Relaxed surfaces of Li2GaRhTi2O8 (P212121)

Miller indices refer to the conventional cell with roughly a = 8.3 Å, b = 8.3 Å, c = 8.3 Å. A slab's termination, or an adsorbate's site, needn't be the most stable one. Unless it was free, the lattice is the bulk crystal's, which may come from another functional.

A (010) slab with CO added as an adsorbate (CGa4Li8O33Rh4Ti8), relaxed in r2SCAN with the first 29 atoms held:
58
Lattice="8.2704 0 0 0 8.3422 0 0 0 23.0017" pbc="T T F"
Li 1.766 1.51 6.485
O 3.381 0.843 6.928
O 7.138 1.036 7.094
Li 1.094 5.33 7.091
O 3.113 5.395 7.131
O 1.247 7.5 7.111
O 5.161 2.995 7.196
O 0.972 3.092 7.178
Rh 7.189 3.065 7.228
O 7.285 5.089 7.206
O 5.094 7.431 7.196
Ti 5.18 1.022 7.415
Ti 3.104 7.249 7.4
Ga 4.109 4.224 8.12
Ga 0.012 0.01 8.17
Ti 1.122 3.194 9.006
Ti 7.272 5.261 8.971
O 0.878 5.073 9.137
O 5.097 0.969 9.202
O 1.025 1.198 9.222
O 7.329 3.244 9.162
O 7.243 7.194 9.189
Rh 5.167 7.285 9.216
O 3.154 7.38 9.197
Li 3.095 1.047 9.336
O 2.997 3.194 9.251
O 5.234 5.216 9.296
Li 2.028 6.201 10.213
Li 6.163 2.142 10.288
O 1.096 3.129 11.198
Li 7.217 7.298 11.166
O 7.283 0.967 11.297
Rh 1.027 1.061 11.281
O 3.098 1.162 11.314
O 5.01 3.271 11.339
O 7.121 5.153 11.255
O 5.159 7.149 11.279
O 0.95 7.379 11.281
O 3.199 5.102 11.423
Ti 3.135 3.118 11.51
Ti 5.229 5.152 11.474
Ga 4.133 8.334 12.323
Ga 8.244 4.127 12.372
Ti 7.226 1.098 13.092
Ti 1.03 7.34 13.067
O 0.953 0.918 13.303
O 3.151 3.236 13.292
O 5.105 5.232 13.323
O 1.019 5.362 13.297
O 5.37 0.859 13.372
Li 5.23 2.999 13.383
O 7.248 2.952 13.358
O 2.982 7.306 13.387
Rh 3.064 5.245 13.471
O 7.501 7.502 13.548
Li 5.915 6.793 14.01
C 2.988 5.198 15.306
O 2.935 5.132 16.444
